Relaxed point defects in InAlSb2 (Pmc21)

Each is one defect in a periodic cell, named by the atoms that it adds and removes. Nearby atoms may have rearranged, and its site needn't be the most stable one. Unless it was free, the lattice is the bulk crystal's, which may come from another functional.

One Sb vacancy (Al12In12Sb23, charge +3), relaxed in r2SCAN+rVV10:
47
Lattice="0 7.736 -7.3635 0 7.736 7.3635 13.3708 0 0" pbc="T T T"
Sb 2.223 6.524 -4.72
Sb 6.717 6.524 -4.689
Sb 11.101 6.53 -4.692
Sb 4.446 10.144 -4.576
Sb 0.002 10.157 -4.571
Sb 8.906 10.24 -4.537
In 8.911 5.141 -3.654
In 4.478 5.178 -3.72
In 13.335 5.176 -3.727
Al 2.222 8.978 -3.675
Al 6.713 8.976 -3.697
Al 11.108 8.982 -3.7
Sb 2.231 1.215 -0.974
Sb 6.721 1.199 -0.994
Sb 11.117 1.202 -0.994
Sb 2.231 9.028 -1.004
Sb 6.719 8.955 -1.035
Sb 11.114 8.955 -1.039
Sb 4.525 5.216 -0.866
Sb 13.311 5.219 -0.873
Sb 8.92 12.99 -0.865
Sb 8.918 5.247 -0.85
Sb 4.49 12.993 -0.788
Sb 13.352 12.998 -0.785
Al 2.235 6.453 -0.615
Al 6.72 6.511 -0.054
Al 11.12 6.512 -0.055
In 4.499 2.545 -0.019
In 8.917 2.595 0.025
In 13.336 2.553 -0.015
In 4.514 10.293 -0.008
In 8.917 10.333 0.014
In 13.317 10.295 -0.015
Al 2.237 14.207 -0.038
Al 6.734 14.231 0.016
Al 11.106 14.234 0.013
Sb 6.683 6.601 2.615
Sb 11.132 6.597 2.615
Sb 4.51 10.198 2.803
Sb 8.919 10.225 2.824
Sb 13.323 10.198 2.795
In 8.906 5.179 3.681
Al 6.727 9.01 3.728
Al 11.112 9.008 3.727
In 4.875 4.926 3.849
Al 2.231 9.488 3.841
In 12.951 4.938 3.852

One Sb vacancy (Al12In12Sb23, charge -3), relaxed in r2SCAN+rVV10:
47
Lattice="0 7.736 -7.3635 0 7.736 7.3635 13.3708 0 0" pbc="T T T"
Sb 6.691 6.534 -4.664
Sb 2.174 6.721 -4.706
Sb 11.177 6.695 -4.711
Sb 4.512 10.308 -4.516
Sb 8.856 10.31 -4.511
In 13.355 10.36 -4.455
In 9.008 5.219 -3.669
In 13.368 5.249 -3.704
In 4.356 5.257 -3.672
Al 6.688 9.032 -3.689
Al 2.241 9.225 -3.62
Al 11.113 9.194 -3.611
Sb 13.368 12.995 -1.159
Sb 2.148 1.254 -1.043
Sb 6.681 1.273 -1.008
Sb 11.22 1.252 -1.041
Sb 6.684 9.006 -1.003
Sb 0.01 5.39 -0.914
Sb 2.241 8.977 -0.95
Sb 11.123 8.962 -0.94
Sb 8.933 13.078 -0.853
Sb 4.432 5.302 -0.826
Sb 8.943 5.292 -0.822
Sb 4.428 13.085 -0.849
In 4.393 2.582 0.006
In 8.968 2.573 0.009
Al 6.689 6.528 -0.003
In 4.441 10.395 0.02
In 8.925 10.389 0.024
In 13.366 10.442 -0.007
Al 2.099 14.24 -0.036
Al 11.262 14.235 -0.039
Al 6.683 14.273 0.004
In 13.366 2.758 0.128
Al 2.227 6.546 0.128
Al 11.16 6.526 0.131
Sb 6.682 6.603 2.682
Sb 1.85 6.334 2.773
Sb 11.542 6.299 2.776
Sb 0.008 10.269 2.829
Sb 8.99 10.223 2.859
Sb 4.398 10.258 2.854
In 4.338 5.314 3.639
In 9.028 5.321 3.635
Al 11.21 8.845 3.629
Al 2.191 8.872 3.626
Al 6.687 9.079 3.663

One Sb vacancy (Al12In12Sb23, charge +1), relaxed in r2SCAN+rVV10:
47
Lattice="0 7.736 -7.3635 0 7.736 7.3635 13.3708 0 0" pbc="T T T"
Sb 11.187 6.549 -4.724
Sb 6.629 6.554 -4.714
Sb 2.228 6.496 -4.61
Sb 8.911 10.19 -4.535
Sb 0.056 10.339 -4.495
Sb 4.398 10.348 -4.495
In 4.462 5.091 -3.68
In 13.358 5.098 -3.684
In 8.905 5.233 -3.678
Al 2.231 9.002 -3.701
Al 6.631 9.045 -3.692
Al 11.191 9.036 -3.691
Sb 2.231 1.132 -0.957
Sb 6.707 1.212 -1.023
Sb 11.128 1.217 -1.021
Sb 6.703 8.944 -1.023
Sb 11.15 8.94 -1.02
Sb 2.241 8.991 -1.011
Sb 0.038 13.013 -0.89
Sb 4.424 13.007 -0.916
Sb 8.911 12.991 -0.855
Sb 4.536 5.169 -0.839
Sb 13.303 5.172 -0.841
Sb 8.918 5.285 -0.825
Al 2.237 6.416 -0.571
In 8.914 2.598 0.012
Al 6.694 6.517 0.044
In 4.496 10.335 -0.029
In 8.925 10.318 0.006
In 13.354 10.333 -0.031
Al 6.67 14.222 -0.038
Al 11.149 14.225 -0.044
In 4.467 2.491 0.058
In 13.367 2.495 0.057
Al 11.142 6.514 0.05
Al 2.242 14.15 0.099
Sb 6.497 6.462 2.714
Sb 11.309 6.466 2.722
Sb 0.033 10.119 2.793
Sb 4.45 10.115 2.796
Sb 8.923 10.245 2.834
In 0.55 5.375 3.632
In 3.842 5.397 3.6
In 8.895 5.146 3.679
Al 6.71 8.948 3.659
Al 11.136 8.959 3.661
Al 2.239 8.997 3.77

One Sb vacancy (Al12In12Sb23, charge -1), relaxed in r2SCAN+rVV10:
47
Lattice="0 7.736 -7.3635 0 7.736 7.3635 13.3708 0 0" pbc="T T T"
Sb 2.226 6.513 -4.707
Sb 6.611 6.47 -4.666
Sb 11.203 6.479 -4.685
Sb 0.069 10.245 -4.601
Sb 4.428 10.229 -4.601
Sb 8.924 10.19 -4.52
In 8.91 5.157 -3.672
Al 2.248 8.964 -3.732
Al 6.655 8.974 -3.701
Al 11.205 8.984 -3.709
In 0.085 5.143 -3.539
In 4.35 5.119 -3.526
Sb 2.231 9.052 -1.071
Sb 6.672 1.263 -1.025
Sb 11.154 1.264 -1.031
Sb 6.662 8.943 -1.016
Sb 11.18 8.944 -1.022
Sb 0.017 13.045 -0.904
Sb 4.443 13.031 -0.895
Sb 8.91 5.299 -0.816
Sb 8.909 13.029 -0.838
Sb 0.152 5.353 -0.67
Sb 4.286 5.359 -0.658
In 0.119 2.551 -0.09
In 4.331 2.557 -0.089
In 8.912 2.605 0.015
Al 6.632 6.484 0.042
Al 11.184 6.486 0.047
In 8.918 10.307 -0.031
In 4.461 10.385 0.002
In 13.369 10.399 -0.009
Al 2.232 14.266 -0.008
Al 6.652 14.262 -0.01
Al 11.165 14.262 -0.027
Al 2.202 6.924 0.534
Sb 6.464 6.43 2.725
Sb 11.382 6.431 2.729
Sb 4.389 10.135 2.828
Sb 0.063 10.169 2.814
Sb 8.917 10.174 2.815
Al 2.207 8.467 3.006
In 0.664 5.221 3.648
Al 6.657 8.931 3.641
Al 11.18 8.938 3.634
In 3.832 5.191 3.651
In 8.916 5.177 3.673
Sb 2.226 8.832 5.985

One Sb vacancy (Al12In12Sb23, charge -2, atomic moments summing to 0.5 μB), loosely relaxed in r2SCAN+rVV10:
47
Lattice="0 7.736 -7.3635 0 7.736 7.3635 13.3708 0 0" pbc="T T T"
Sb 6.552 6.512 -4.658
Sb 11.267 6.503 -4.676
Sb 2.227 6.554 -4.647
Sb 8.92 10.148 -4.52
Sb 0.075 10.418 -4.543
Sb 4.4 10.442 -4.527
In 8.908 5.267 -3.7
Al 6.58 9.04 -3.69
Al 11.257 9.031 -3.701
Al 2.243 9.074 -3.731
In 0.109 5.006 -3.605
In 4.338 5.004 -3.593
Sb 2.219 9.043 -1.092
Sb 6.652 1.258 -1.015
Sb 11.168 1.256 -1.025
Sb 6.651 8.957 -1.006
Sb 11.174 8.959 -1.017
Sb 0.031 13.016 -0.868
Sb 0.104 5.307 -0.754
Sb 8.911 5.281 -0.847
Sb 4.436 13.012 -0.845
Sb 8.914 13.031 -0.83
Sb 4.337 5.316 -0.74
In 0.132 2.541 -0.026
In 4.315 2.551 -0.011
In 8.909 2.58 0.004
Al 6.651 6.481 0.016
Al 11.167 6.484 0.004
In 8.91 10.318 -0.015
Al 2.233 14.293 0.05
Al 6.642 14.255 0.001
Al 11.188 14.253 -0.017
In 0.01 10.359 0.061
In 4.431 10.35 0.056
Al 2.204 6.788 0.316
Sb 6.63 6.486 2.703
Sb 11.205 6.502 2.69
Sb 8.928 10.275 2.829
Al 2.264 7.759 2.859
Sb 0.224 9.945 2.854
Sb 4.275 9.937 2.855
In 0.431 5.521 3.629
Al 6.68 8.986 3.638
Al 11.18 9 3.63
In 8.918 5.129 3.688
In 4.006 5.554 3.668
Sb 2.231 8.856 6.065

One Al vacancy (Al11In12Sb24, charge -3), loosely relaxed in r2SCAN+rVV10:
47
Lattice="0 7.736 -7.3635 0 7.736 7.3635 13.3708 0 0" pbc="T T T"
Sb 2.215 6.55 -4.961
Sb 6.649 6.499 -4.722
Sb 11.169 6.503 -4.718
Sb 4.422 10.212 -4.55
Sb 0.028 10.215 -4.547
Sb 8.908 10.213 -4.545
In 0.122 5.22 -3.677
In 4.315 5.224 -3.687
In 8.908 5.182 -3.701
Al 2.224 8.866 -3.667
Al 6.658 8.971 -3.731
Al 11.164 8.975 -3.728
Sb 6.647 1.196 -1.008
Sb 11.169 1.197 -1.001
Sb 6.653 8.934 -1.039
Sb 11.167 8.937 -1.037
Sb 2.22 8.967 -0.98
Sb 8.916 5.249 -0.855
Sb 8.92 12.997 -0.855
Sb 0.02 5.246 -0.838
Sb 4.435 5.251 -0.847
Sb 0.212 13.137 -0.757
Sb 4.259 13.13 -0.763
In 4.309 2.532 -0.052
Al 6.616 14.147 -0.068
Al 11.224 14.149 -0.062
In 0.135 2.526 -0.048
In 8.907 2.536 -0.023
Al 2.229 6.516 0.038
Al 6.669 6.476 -0.013
Al 11.164 6.479 -0.008
In 8.907 10.29 -0.037
In 4.46 10.434 -0.034
In 13.354 10.441 -0.03
Sb 2.225 6.526 2.702
Sb 6.649 6.523 2.666
Sb 11.171 6.524 2.671
Sb 0.012 10.239 2.827
Sb 4.442 10.241 2.822
Sb 8.913 10.209 2.815
In 8.908 5.181 3.674
Al 6.661 9 3.675
Al 11.165 8.999 3.68
In 0.001 5.135 3.814
In 4.448 5.131 3.808
Al 2.23 8.999 3.76
Sb 2.227 8.637 6.41

One Al vacancy (Al11In12Sb24, charge -2, atomic moments summing to 0.5 μB), loosely relaxed in r2SCAN+rVV10:
47
Lattice="0 7.736 -7.3635 0 7.736 7.3635 13.3708 0 0" pbc="T T T"
Sb 2.218 6.555 -4.983
Sb 6.651 6.503 -4.714
Sb 11.162 6.51 -4.713
Sb 0.024 10.219 -4.534
Sb 4.423 10.211 -4.531
Sb 8.908 10.222 -4.539
In 0.121 5.244 -3.684
In 4.314 5.243 -3.69
In 8.907 5.183 -3.7
Al 2.219 8.873 -3.669
Al 6.663 8.977 -3.721
Al 11.158 8.981 -3.72
Sb 6.673 1.194 -1.01
Sb 11.148 1.194 -1.009
Sb 6.62 8.946 -1.03
Sb 11.194 8.945 -1.029
Sb 2.217 8.953 -0.986
Sb 4.421 5.218 -0.855
Sb 8.917 5.273 -0.859
Sb 8.924 12.968 -0.858
Sb 0.036 5.21 -0.849
Sb 0.217 13.171 -0.767
Sb 4.268 13.168 -0.779
Al 6.641 14.15 -0.056
Al 11.208 14.15 -0.054
In 0.102 2.479 -0.02
In 4.351 2.49 -0.017
In 8.91 2.563 -0.01
Al 2.228 6.486 0.033
Al 6.651 6.468 -0.012
Al 11.182 6.467 -0.006
In 8.906 10.259 -0.035
In 0.011 10.44 -0.01
In 4.425 10.435 -0.015
Sb 2.22 6.504 2.683
Sb 6.646 6.53 2.664
Sb 11.167 6.528 2.668
Sb 8.913 10.215 2.812
Sb 0.014 10.251 2.839
Sb 4.44 10.254 2.835
In 8.904 5.188 3.673
Al 2.23 8.975 3.713
Al 6.667 9.007 3.672
Al 11.158 9.005 3.674
In 4.45 5.148 3.794
In 13.363 5.15 3.807
Sb 2.233 8.636 6.373

One In vacancy (Al12In11Sb24, charge -3), relaxed in r2SCAN+rVV10:
47
Lattice="0 7.736 -7.3635 0 7.736 7.3635 13.3708 0 0" pbc="T T T"
Sb 0.001 10.205 -4.873
Sb 2.202 6.55 -4.718
Sb 6.687 6.521 -4.707
Sb 11.167 6.548 -4.716
Sb 4.43 10.2 -4.558
Sb 8.941 10.206 -4.559
In 4.419 5.181 -3.669
In 8.948 5.181 -3.663
Al 2.115 9.042 -3.726
Al 6.688 9.006 -3.707
Al 11.257 9.042 -3.726
In 13.369 5.19 -3.547
Sb 6.689 1.245 -1.009
Sb 2.21 8.945 -1.04
Sb 11.161 8.943 -1.039
Sb 6.688 8.954 -1.014
Sb 1.847 1.351 -0.919
Sb 11.531 1.353 -0.92
Sb 0.002 12.972 -0.863
Sb 4.439 13.016 -0.867
Sb 8.944 13.019 -0.872
Sb 4.427 5.241 -0.832
Sb 8.953 5.241 -0.826
Sb 0.009 4.978 -0.735
In 4.293 2.479 -0.07
In 9.08 2.477 -0.07
Al 2.118 6.466 -0.054
Al 11.269 6.465 -0.055
Al 2.204 14.328 -0.067
Al 11.175 14.333 -0.065
Al 6.691 6.459 -0.032
In -0.001 10.314 0.034
In 4.423 10.314 0.006
In 8.949 10.319 0.007
Al 6.693 14.234 -0.042
Sb 2.176 6.543 2.653
Sb 6.681 6.526 2.657
Sb 11.194 6.547 2.65
Sb 0.001 10.236 2.839
Sb 4.426 10.206 2.847
Sb 8.946 10.207 2.848
In 4.413 5.163 3.648
In 8.953 5.169 3.643
In 13.367 5.011 3.662
Al 6.687 8.997 3.67
Al 2.198 8.959 3.792
Al 11.179 8.963 3.79

One In vacancy (Al12In11Sb24, charge -2, atomic moments summing to 0.5 μB), relaxed in r2SCAN+rVV10:
47
Lattice="0 7.736 -7.3635 0 7.736 7.3635 13.3708 0 0" pbc="T T T"
Sb 13.368 10.227 -4.898
Sb 6.686 6.526 -4.712
Sb 2.205 6.562 -4.711
Sb 11.168 6.558 -4.707
Sb 4.432 10.2 -4.56
Sb 8.934 10.207 -4.558
In 4.426 5.189 -3.677
In 8.94 5.189 -3.672
Al 6.683 9.006 -3.704
Al 2.109 9.064 -3.731
Al 11.254 9.063 -3.731
In 0.001 5.172 -3.594
Sb 6.689 1.219 -1.012
Sb 2.181 8.909 -1.046
Sb 11.188 8.916 -1.044
Sb 6.689 8.96 -1.014
Sb 1.841 1.388 -0.918
Sb 11.53 1.389 -0.922
Sb 0.01 12.987 -0.866
Sb 4.42 13.007 -0.868
Sb 8.968 13.019 -0.869
Sb -0.001 5.016 -0.771
Sb 4.452 5.225 -0.843
Sb 8.927 5.225 -0.837
In 4.311 2.461 -0.066
In 9.061 2.462 -0.063
Al 2.206 14.339 -0.054
Al 2.172 6.421 -0.017
Al 11.207 6.431 -0.014
Al 6.69 6.468 -0.022
In 0.002 10.312 0.033
In 4.407 10.289 0.002
In 8.966 10.302 0.001
Al 6.693 14.203 -0.043
Al 11.189 14.341 -0.048
Sb 2.185 6.546 2.673
Sb 6.682 6.528 2.661
Sb 11.185 6.553 2.675
Sb 0.007 10.221 2.828
Sb 4.431 10.212 2.839
Sb 8.943 10.215 2.839
In 13.367 5.025 3.667
In 4.42 5.161 3.651
In 8.945 5.168 3.65
Al 6.688 9.001 3.67
Al 2.213 8.977 3.797
Al 11.168 8.99 3.79

One interstitial Sb atom (Al12In12Sb25, charge +1), relaxed in r2SCAN+rVV10:
49
Lattice="0 7.736 -7.3635 0 7.736 7.3635 13.3708 0 0" pbc="T T T"
Sb 8.802 9.152 -5.007
Sb 11.292 6.423 -4.677
Sb 2.295 6.641 -4.707
Sb 6.66 6.468 -4.625
Sb 4.419 10.28 -4.521
Sb 13.363 10.281 -4.508
In 4.402 5.147 -3.66
In 0.178 5.18 -3.652
In 8.978 5.164 -3.67
Al 11.196 8.9 -3.744
Al 2.225 9.05 -3.645
Al 6.54 8.968 -3.641
Sb 11.253 1.174 -1.09
Sb 11.097 9.008 -1.079
Sb 2.169 1.231 -1.007
Sb 2.204 8.948 -0.993
Sb 6.664 8.963 -0.991
Sb 8.927 13.042 -0.882
Sb 0.004 5.31 -0.848
Sb 4.414 5.287 -0.849
Sb 0.022 13.003 -0.829
Sb 4.457 12.993 -0.808
Sb 8.903 5.247 -0.725
In 8.81 2.295 -0.436
In 4.346 2.642 0.038
In 13.355 2.657 0.041
Al 2.218 6.512 0.034
Al 6.63 6.499 0.004
Al 11.175 6.579 -0.012
In 4.414 10.317 0.011
In 13.35 10.326 -0.027
In 8.887 10.361 -0.023
Al 6.69 14.195 0.048
Al 11.169 14.212 0.009
Al 2.237 14.254 0
Sb 10.134 3.849 1.802
Sb 6.638 6.594 2.649
Sb 11.358 6.851 2.645
Sb 2.283 6.525 2.695
Sb 4.409 10.24 2.816
Sb 8.906 10.24 2.822
Sb 0.114 10.304 2.788
Al 6.629 9.039 3.617
In 0.027 5.241 3.725
In 9.009 5.612 3.678
Al 2.236 8.969 3.688
Al 11.251 9.237 3.65
In 4.492 5.185 3.757
Sb 6.424 8.861 6.271

One interstitial Sb atom (Al12In12Sb25, charge +3), loosely relaxed in r2SCAN+rVV10:
49
Lattice="0 7.736 -7.3635 0 7.736 7.3635 13.3708 0 0" pbc="T T T"
Sb 2.232 6.536 -4.727
Sb 6.627 6.531 -4.707
Sb 11.206 6.527 -4.705
Sb 4.472 10.174 -4.524
Sb 8.909 10.2 -4.52
Sb 13.346 10.158 -4.511
In 0.053 5.145 -3.703
In 4.412 5.138 -3.711
In 8.915 5.339 -3.702
Al 2.224 8.966 -3.693
Al 6.705 8.97 -3.681
Al 11.106 8.962 -3.667
Sb 2.221 1.169 -0.996
Sb 6.651 1.247 -1.015
Sb 11.167 1.256 -1.022
Sb 2.218 8.942 -1.034
Sb 6.688 8.948 -0.976
Sb 11.132 8.948 -0.964
Sb 0.123 5.182 -0.897
Sb 4.35 5.184 -0.906
Sb 8.908 13.245 -0.92
Sb 8.925 5.216 -0.848
Sb 4.46 12.973 -0.834
Sb 13.346 12.979 -0.836
Al 6.526 6.389 -0.09
Al 11.33 6.39 -0.084
In 8.903 10.624 -0.088
In 0.024 2.542 0.038
In 4.418 2.545 0.024
In 8.908 2.504 0.037
Al 2.237 6.513 -0.008
In 0.032 10.313 0.043
In 4.414 10.304 0.042
Al 2.224 14.194 -0.019
Al 6.623 14.285 -0.008
Al 11.188 14.296 -0.008
Sb 8.919 7.736 1.107
Sb 6.608 6.514 2.654
Sb 11.231 6.516 2.652
Sb 2.242 6.552 2.651
Sb 0.042 10.218 2.837
Sb 4.432 10.207 2.835
Sb 8.919 10.251 2.847
In 0.142 5.05 3.743
In 4.327 5.056 3.746
In 8.918 5.139 3.657
Al 2.236 8.984 3.713
Al 6.637 9.012 3.692
Al 11.211 9.017 3.686

One interstitial Sb atom (Al12In12Sb25, charge -1), relaxed in r2SCAN+rVV10:
49
Lattice="0 7.736 -7.3635 0 7.736 7.3635 13.3708 0 0" pbc="T T T"
Sb 2.291 6.613 -4.739
Sb 6.554 6.619 -4.736
Sb 11.111 6.603 -4.746
Sb 8.853 10.164 -4.624
Sb 13.339 10.154 -4.62
Sb 4.407 10.253 -4.533
In 4.421 5.144 -3.671
In 0.034 5.344 -3.741
In 8.816 5.364 -3.729
Al 2.206 9.009 -3.672
Al 6.617 9.018 -3.682
Al 11.096 9.027 -3.734
Sb 2.201 1.18 -1.059
Sb 6.61 1.172 -1.061
Sb 11.093 8.941 -1.082
Sb 2.158 8.893 -1
Sb 6.65 8.901 -1.008
Sb 4.422 5.239 -0.857
Sb 8.886 5.222 -0.915
Sb 13.325 5.234 -0.934
Sb 4.419 12.931 -0.795
Sb 8.863 12.948 -0.846
Sb 13.347 12.945 -0.826
In 8.873 2.524 -0.108
In 13.31 2.541 -0.104
Al 11.104 14.184 -0.05
In 4.406 2.564 -0.008
Al 2.173 6.427 0.008
Al 6.672 6.439 0.007
Al 11.112 6.483 -0.022
In 4.402 10.237 0.021
In 8.872 10.266 0.046
Al 2.204 14.219 -0.033
Al 6.643 14.211 -0.032
In 13.308 10.262 0.055
Sb 9.624 7.14 2.228
Sb 12.56 7.109 2.228
Sb 2.285 6.544 2.681
Sb 6.505 6.558 2.673
Sb 4.413 10.216 2.836
Sb 8.863 10.439 2.872
Sb 13.321 10.411 2.88
Al 2.154 9.024 3.632
Al 6.68 9.033 3.631
Al 11.084 9.019 3.606
In 8.751 5.038 3.729
In 0.037 5.015 3.752
In 4.403 5.139 3.78
Sb 11.098 8.856 6.26

One interstitial Sb atom (Al12In12Sb25, charge -3), relaxed in r2SCAN+rVV10:
49
Lattice="0 7.736 -7.3635 0 7.736 7.3635 13.3708 0 0" pbc="T T T"
Sb 2.446 6.389 -4.777
Sb 6.514 6.407 -4.776
Sb 11.167 6.745 -4.794
Sb 4.437 10.267 -4.625
Sb 0.379 9.912 -4.318
Sb 8.531 9.95 -4.346
Al 11.139 9.284 -3.87
In 4.49 4.812 -3.703
In 0.047 5.429 -3.71
In 8.911 5.421 -3.731
Al 6.355 8.766 -3.661
Al 2.557 8.734 -3.636
Sb 11.136 8.785 -1.153
Sb 6.742 1.137 -1.061
Sb 11.13 1.29 -0.998
Sb 2.258 8.852 -0.988
Sb 6.639 8.863 -1.009
Sb 4.445 5.142 -0.885
Sb 8.91 5.234 -0.882
Sb 13.346 5.209 -0.87
Sb 4.453 12.901 -0.914
Sb 8.936 12.923 -0.935
Sb 13.34 12.929 -0.943
In 4.438 2.425 -0.09
In 8.977 10.222 -0.077
In 13.289 10.234 -0.084
Al 2.228 14.139 -0.088
Al 6.683 14.142 -0.087
Al 11.139 14.236 -0.116
Al 2.215 6.384 -0.036
Al 6.676 6.404 -0.035
In 4.452 10.236 0.039
In 0.017 2.521 0.225
In 8.88 2.56 0.202
Al 11.125 6.365 0.266
Sb 11.171 3.937 1.918
Sb 2.111 6.438 2.634
Sb 6.815 6.442 2.64
Sb 11.125 7.187 2.846
Sb 4.469 9.902 2.837
Sb 0.083 10.472 2.773
Sb 8.845 10.464 2.779
In 9.139 5.115 3.58
In 13.162 5.115 3.568
In 4.466 5.211 3.615
Al 2.104 8.899 3.627
Al 6.828 8.899 3.63
Al 11.156 9.561 3.745
Sb 2.151 8.862 6.29

One interstitial Sb atom (Al12In12Sb25, charge +2, atomic moments summing to 0.5 μB), relaxed in r2SCAN+rVV10:
49
Lattice="0 7.736 -7.3635 0 7.736 7.3635 13.3708 0 0" pbc="T T T"
Sb 2.217 6.515 -4.706
Sb 6.626 6.527 -4.71
Sb 11.197 6.532 -4.712
Sb 0.023 10.165 -4.543
Sb 4.458 10.164 -4.525
Sb 8.913 10.207 -4.527
In 0.03 5.129 -3.689
In 4.413 5.128 -3.702
In 8.912 5.323 -3.699
Al 2.239 8.942 -3.681
Al 6.697 8.974 -3.694
Al 11.15 8.992 -3.721
Sb 2.232 1.179 -1.007
Sb 6.651 1.238 -1.019
Sb 11.171 1.254 -1.017
Sb 2.247 8.93 -1.017
Sb 6.703 8.962 -0.992
Sb 11.194 9.012 -1.046
Sb 0.069 5.216 -0.887
Sb 4.373 5.208 -0.897
Sb 8.904 13.221 -0.927
Sb 8.922 5.236 -0.842
Sb 0.002 12.997 -0.817
Sb 4.436 12.962 -0.807
Al 11.288 6.495 -0.065
In 8.955 10.578 -0.131
In 8.906 2.515 0.029
In 0.037 2.567 0.013
In 4.426 2.563 0.021
Al 6.541 6.427 -0.029
Al 2.226 6.494 -0.007
In 0.064 10.327 0.025
Al 2.233 14.217 0.007
Al 6.62 14.269 -0.014
Al 11.183 14.285 -0.016
In 4.437 10.295 0.055
Sb 8.925 7.722 1.126
Sb 2.21 6.529 2.654
Sb 6.521 6.467 2.688
Sb 11.243 6.49 2.67
Sb 0.029 10.204 2.827
Sb 4.436 10.193 2.85
Sb 8.912 10.244 2.835
In 8.878 5.16 3.636
Al 2.226 8.966 3.7
Al 6.641 8.971 3.682
Al 11.197 8.993 3.683
In 0.125 5.046 3.763
In 4.311 5.052 3.772

One interstitial Sb atom (Al12In12Sb25, charge -2, atomic moments summing to 0.4 μB), loosely relaxed in r2SCAN+rVV10:
49
Lattice="0 7.736 -7.3635 0 7.736 7.3635 13.3708 0 0" pbc="T T T"
Sb 2.414 6.351 -4.768
Sb 6.53 6.37 -4.763
Sb 11.165 6.728 -4.764
Sb 4.439 10.239 -4.603
Sb 0.363 9.919 -4.377
Sb 8.552 9.952 -4.375
Al 11.142 9.275 -3.844
In 4.481 4.817 -3.681
In 0.025 5.348 -3.723
In 8.924 5.365 -3.734
Al 2.531 8.709 -3.659
Al 6.378 8.737 -3.673
Sb 11.135 8.859 -1.159
Sb 2.169 1.135 -1.064
Sb 6.726 1.147 -1.05
Sb 11.128 1.308 -0.96
Sb 2.247 8.874 -1.007
Sb 6.638 8.885 -1.021
Sb 4.448 5.161 -0.87
Sb 13.356 5.234 -0.881
Sb 8.904 5.251 -0.889
Sb 4.455 12.916 -0.91
Sb 8.94 12.953 -0.914
Sb 13.338 12.955 -0.92
In 4.44 2.451 -0.065
In 8.955 10.247 -0.08
In 13.304 10.256 -0.075
Al 2.234 14.149 -0.076
Al 6.679 14.154 -0.073
Al 11.141 14.253 -0.078
Al 2.22 6.413 -0.039
Al 6.678 6.431 -0.036
In 4.445 10.25 0.029
Al 11.129 6.437 0.142
In 0.049 2.564 0.165
In 8.856 2.593 0.172
Sb 11.163 4.028 1.987
Sb 2.15 6.441 2.63
Sb 6.799 6.456 2.638
Sb 11.174 7.096 2.742
Sb 4.457 9.918 2.827
Sb 0.047 10.391 2.78
Sb 8.854 10.407 2.777
In 9.057 5.09 3.612
In 13.273 5.061 3.602
In 4.478 5.187 3.625
Al 2.117 8.892 3.637
Al 6.798 8.904 3.643
Al 11.128 9.46 3.775

One interstitial In atom (Al24In25Sb48, charge +1), relaxed in r2SCAN+rVV10:
97
Lattice="13.3708 -7.736 0 13.3708 7.736 0 0 -7.736 14.7269" pbc="T T T"
In 13.368 -5.151 0.02
In 8.911 -5.121 0
In 17.827 2.582 0.019
Sb 6.664 -1.137 2.63
Sb 11.161 -1.136 2.63
Sb 15.593 -1.146 2.65
Sb 2.233 -1.146 2.65
Sb 20.045 -1.143 2.67
Sb 24.523 -1.141 2.671
Sb 8.914 -5.184 2.831
Sb 13.371 -5.199 2.844
Sb 17.824 -5.203 2.809
Sb 8.914 2.531 2.816
Sb 13.374 2.532 2.806
Sb 17.828 2.534 2.842
In 8.913 -2.475 3.609
In 22.284 -2.513 3.638
In 13.387 5.215 3.65
Al 11.136 -6.414 3.668
Al 15.601 -6.428 3.664
In 4.456 -2.511 3.674
In 13.37 -2.508 3.676
In 17.81 -2.521 3.651
Al 6.679 1.317 3.654
Al 11.149 1.317 3.654
Al 15.597 1.309 3.663
Al 20.064 1.32 3.667
Sb 15.588 -6.529 6.332
Sb 20.028 -6.477 6.329
Sb 15.609 1.209 6.332
Sb 11.169 1.257 6.328
Sb 6.695 -6.494 6.355
Sb 11.13 -6.495 6.355
Sb 8.916 -2.27 6.428
Sb 13.452 -10.233 6.469
Sb 4.478 -2.476 6.499
Sb 13.353 -2.475 6.501
Sb 17.747 -2.496 6.47
Sb 22.287 -2.519 6.48
Al 11.234 -9.043 7.302
Al 15.636 -8.98 7.345
In 8.912 -4.905 7.268
Al 19.968 -1.308 7.303
Al 6.653 -1.19 7.345
Al 11.177 -1.191 7.346
Al 15.565 -1.242 7.347
In 4.443 -5.153 7.374
In 13.382 -5.153 7.375
In 17.793 -5.16 7.368
In 22.285 -5.197 7.375
In 13.402 2.576 7.369
In 8.916 -7.699 8.547
Sb 6.584 -8.954 10.044
Sb 11.246 -8.956 10.045
Sb 15.615 -8.892 10.011
Sb 20.037 -8.885 10.013
Sb 15.585 -1.157 10.012
Sb 11.162 -1.147 10.013
Sb 13.381 -12.979 10.182
Sb 4.444 -5.195 10.19
Sb 13.386 -5.197 10.191
Sb 17.819 -5.241 10.18
Sb 22.285 -5.219 10.191
Sb 8.917 -5.109 10.191
Al 2.235 -6.446 11.038
Al 6.668 -6.422 11.012
Al 11.163 -6.425 11.012
Al 15.597 -6.446 11.038
Al 20.052 -6.431 11.04
Al 24.518 -6.43 11.041
In 8.914 -10.277 11.054
In 13.484 -10.335 11.102
In 17.83 -10.252 11.057
In 17.717 -2.598 11.103
In 13.368 -2.516 11.057
In 8.915 -2.402 11.09
Sb 2.227 -6.492 13.703
Sb 6.684 -6.484 13.68
Sb 11.139 -6.485 13.679
Sb 15.596 -6.492 13.703
Sb 20.058 -6.491 13.709
Sb 24.509 -6.489 13.709
Sb 8.915 -10.175 13.872
Sb 13.381 -10.194 13.903
Sb 17.829 -10.175 13.874
Sb 17.818 -2.461 13.903
Sb 8.916 -2.441 13.906
Sb 13.37 -2.439 13.875
In 17.824 -12.865 14.715
Al 2.226 -8.951 14.712
Al 15.603 -8.951 14.711
Al 6.677 -8.943 14.687
Al 11.151 -8.942 14.688
Al 20.054 -8.948 14.724
Al 24.518 -8.946 14.725
In 8.912 -5.144 14.718
In 13.37 -5.129 14.713
